Relaxed structures: Fm-3m Ag(100) on I41/a BaMoO4(001)

4 cells of Ag(100) on 1 of BaMoO4(001), with [01-1] along [100]; the film is strained by −3.2% and −3.2% in the plane and +4.2% along its normal. The learned potential PET-MAD placed the film on the substrate, for up to three pairs of terminations. DFT then relaxed up to 6 Å on each side of the interface, with the rest of the substrate held and the rest of the film rigid, and the same atoms of each slab alone.

The interface (Ag24Ba6Mo6O24), relaxed in r2SCAN+rVV10:
60
Lattice="5.5882 0 0 0 5.5882 0 0 0 44.8" pbc="T T F"
O 4.354 2.029 7.121
O 1.219 3.564 7.12
Mo 5.584 2.792 8.112
Ba 2.793 5.587 8.056
O 0.779 1.482 9.05
O 4.805 4.098 9.059
O 3.495 1.492 10.221
O 2.093 4.094 10.222
Ba 5.588 0.001 11.201
Mo 2.795 2.794 11.204
O 1.496 2.102 12.194
O 4.093 3.486 12.194
O 4.093 0.692 13.366
O 1.496 4.896 13.366
Mo 2.794 0 14.358
Ba 0 2.794 14.358
O 2.102 1.299 15.351
O 3.486 4.29 15.351
O 4.896 1.299 16.522
O 0.692 4.29 16.522
Mo 0 0 17.515
Ba 2.794 2.794 17.515
O 1.299 0.692 18.507
O 4.29 4.896 18.507
O 4.29 2.102 19.679
O 1.299 3.486 19.679
Ba 2.794 -0.001 20.649
Mo 0 2.794 20.672
O 0.71 1.505 21.665
O 4.879 4.083 21.664
O 3.563 1.478 22.761
O 2.027 4.111 22.765
Mo 2.795 2.793 23.692
Ba 0 0 23.842
O 1.555 2.066 24.715
O 4.037 3.518 24.714
Ag 1.409 1.387 27.106
Ag 4.18 4.171 27.106
Ag 4.207 1.353 27.165
Ag 1.382 4.204 27.164
Ag 0 2.779 29.235
Ag 2.794 2.779 29.228
Ag 0 5.573 29.233
Ag 2.794 5.573 29.237
Ag 1.396 1.379 31.352
Ag 4.191 1.381 31.371
Ag 1.397 4.176 31.372
Ag 4.192 4.178 31.352
Ag 0 2.778 33.498
Ag 2.794 2.778 33.498
Ag 0 5.572 33.498
Ag 2.794 5.572 33.498
Ag 1.391 1.375 35.63
Ag 4.185 1.375 35.63
Ag 1.391 4.169 35.63
Ag 4.185 4.169 35.63
Ag 2.787 2.773 37.733
Ag 5.581 2.773 37.733
Ag 2.787 5.567 37.733
Ag 5.581 5.567 37.733

The strained slab of Fm-3m Ag(100) alone (Ag24), relaxed in r2SCAN+rVV10:
24
Lattice="5.5882 0 0 0 5.5882 0 0 0 24" pbc="T T F"
Ag 1.396 1.379 6.701
Ag 4.19 1.379 6.701
Ag 1.396 4.173 6.701
Ag 4.19 4.173 6.701
Ag 0 2.775 8.805
Ag 2.794 2.775 8.805
Ag 0 5.569 8.805
Ag 2.794 5.569 8.805
Ag 1.398 1.378 10.936
Ag 4.192 1.378 10.936
Ag 1.398 4.172 10.936
Ag 4.192 4.172 10.936
Ag 0.003 2.776 13.064
Ag 2.797 2.776 13.064
Ag 0.003 5.57 13.064
Ag 2.797 5.57 13.064
Ag 1.393 1.373 15.195
Ag 4.188 1.373 15.195
Ag 1.393 4.167 15.195
Ag 4.188 4.167 15.195
Ag 2.79 2.771 17.299
Ag 5.584 2.771 17.299
Ag 2.79 5.565 17.299
Ag 5.584 5.565 17.299
